Relaxed structures: P21/c As2Se3(010) on Pm-3m BaSnO3(110)

1 cell of As2Se3(010) on 2 of BaSnO3(110), with [100] along [001]; the film is strained by −3.5% and −4.5% in the plane and +2.8% along its normal. The learned potential PET-MAD placed the film on the substrate, for up to three pairs of terminations. DFT then relaxed up to 6 Å on each side of the interface, with the rest of the substrate held and the rest of the film rigid, and the same atoms of each slab alone.

The interface (20 As, 14 Ba, 42 O, 30 Se and 14 Sn atoms), relaxed in r2SCAN+rVV10:
120
Lattice="4.1233 0 0 0 11.6624 0 0 0 60.48" pbc="T T F"
O 2.063 4.471 7.769
O 2.063 10.302 7.769
Ba 0.001 5.684 8.777
Ba 0.001 11.515 8.777
O 0.001 2.621 8.921
O 0.001 8.452 8.921
Sn 2.063 2.974 9.018
Sn 2.063 8.805 9.018
O 2.062 1.304 10.216
O 2.062 7.136 10.216
O 2.058 4.23 10.589
O 2.058 10.061 10.589
O 4.123 0.017 11.848
O 4.123 5.848 11.848
Ba 4.121 2.889 11.899
Sn 2.061 5.826 11.852
Ba 4.121 8.72 11.899
Sn 2.061 11.657 11.852
O 2.062 1.458 13.321
O 2.062 4.373 13.321
O 2.062 7.289 13.321
O 2.062 10.205 13.321
Ba 0 0 14.779
O 0 2.916 14.779
Sn 2.062 2.916 14.779
Ba 0 5.831 14.779
O 0 8.747 14.779
Sn 2.062 8.747 14.779
O 2.062 1.458 16.237
O 2.062 4.373 16.237
O 2.062 7.289 16.237
O 2.062 10.205 16.237
O 0 0 17.694
Sn 2.062 0 17.694
Ba 0 2.916 17.694
O 0 5.831 17.694
Sn 2.062 5.831 17.694
Ba 0 8.747 17.694
O 2.062 1.458 19.152
O 2.062 4.373 19.152
O 2.062 7.289 19.152
O 2.062 10.205 19.152
Ba 0 0 20.61
O 0 2.916 20.61
Sn 2.062 2.916 20.61
Ba 0 5.831 20.61
O 0 8.747 20.61
Sn 2.062 8.747 20.61
O 2.062 1.458 22.068
O 2.062 4.373 22.068
O 2.062 7.289 22.068
O 2.062 10.205 22.068
O 0 0.033 23.507
Ba 4.117 2.885 23.507
Sn 2.064 5.835 23.539
Ba 0.003 8.756 23.5
Sn 2.061 11.655 23.52
O 0.002 5.834 23.559
O 2.069 10.075 24.771
O 2.057 1.396 25.041
O 2.045 4.36 24.982
O 2.08 7.152 25.168
O 0.01 8.569 26.327
Sn 2.032 2.898 26.388
O 4.108 2.882 26.37
Sn 2.075 8.853 26.386
Ba 0.036 5.821 26.463
Ba 4.118 11.571 26.588
O 2.052 10.421 27.531
O 2.184 4.378 27.857
Se 2.084 1.435 28.838
Se 1.892 7.623 29.02
As 3.077 3.55 29.238
Se 3.997 10.576 30.038
As 3.556 6.146 30.178
As 1.439 9.03 30.967
Se 1.961 4.587 31.156
As 1.273 0.487 31.347
Se 3.957 2.012 32.139
Se 3.995 7.454 32.07
Se 0.156 10.121 34.055
Se 0.153 4.914 34.388
As 2.773 0.133 34.971
As 2.721 3.285 35.23
Se 2.131 7.475 35.171
As 0.657 9.122 36.194
Se 0.074 1.643 36.256
As 0.706 5.964 36.458
Se 2.214 10.746 37.04
Se 2.219 4.291 37.364
Se 2.43 7.799 39.177
Se 2.435 1.352 39.514
As 3.932 6.127 40.095
Se 0.456 10.445 40.285
As 3.991 2.977 40.365
As 1.933 8.802 41.314
Se 2.517 4.621 41.392
As 1.871 0.292 41.578
Se 0.373 7.179 42.164
Se 0.37 1.965 42.497
Se 0.156 10.121 44.313
Se 0.153 4.914 44.645
As 2.773 0.133 45.228
Se 2.131 7.475 45.428
As 2.721 3.285 45.487
Se 0.074 1.643 46.513
As 0.657 9.122 46.452
As 0.706 5.964 46.715
Se 2.214 10.746 47.297
Se 2.219 4.291 47.621
Se 2.615 7.788 49.505
Se 2.636 1.302 49.741
As 0 6.109 50.427
As 0.053 2.955 50.597
Se 0.62 10.404 50.593
Se 2.688 4.575 51.64
As 2.106 8.787 51.627
As 2.063 0.294 51.819
Se 0.567 7.134 52.501
Se 0.541 1.958 52.711

The strained slab of P21/c As2Se3(010) alone (20 As and 30 Se atoms), relaxed in r2SCAN+rVV10:
50
Lattice="4.1233 0 0 0 11.6624 0 0 0 38.4" pbc="T T F"
Se 2.554 7.872 7.349
Se 2.578 1.339 7.555
As 4.051 6.185 8.217
As 4.093 3.015 8.43
Se 0.579 10.458 8.394
Se 2.633 4.635 9.485
As 2.046 8.845 9.472
As 1.995 0.327 9.628
Se 0.506 7.183 10.299
Se 0.501 2.023 10.542
Se 0.074 10.171 12.415
Se 0.071 4.964 12.747
As 2.692 0.183 13.33
Se 2.049 7.526 13.53
As 2.639 3.335 13.589
Se 4.116 1.693 14.615
As 0.575 9.173 14.553
As 0.625 6.014 14.817
Se 2.132 10.797 15.399
Se 2.137 4.341 15.723
Se 2.348 7.849 17.536
Se 2.353 1.403 17.873
As 3.85 6.177 18.455
Se 0.374 10.496 18.644
As 3.91 3.027 18.724
As 1.851 8.852 19.673
Se 2.435 4.671 19.752
As 1.789 0.343 19.937
Se 0.291 7.229 20.523
Se 0.289 2.015 20.857
Se 0.074 10.171 22.672
Se 0.071 4.964 23.005
As 2.692 0.183 23.587
As 2.639 3.335 23.846
Se 2.049 7.526 23.788
As 0.575 9.173 24.811
Se 4.116 1.693 24.872
As 0.625 6.014 25.075
Se 2.132 10.797 25.657
Se 2.137 4.341 25.981
Se 2.534 7.838 27.864
Se 2.554 1.353 28.1
As 4.041 6.159 28.786
As 4.094 3.005 28.957
Se 0.538 10.455 28.953
Se 2.607 4.625 29.999
As 2.024 8.838 29.986
As 1.981 0.345 30.179
Se 0.485 7.184 30.86
Se 0.459 2.008 31.07
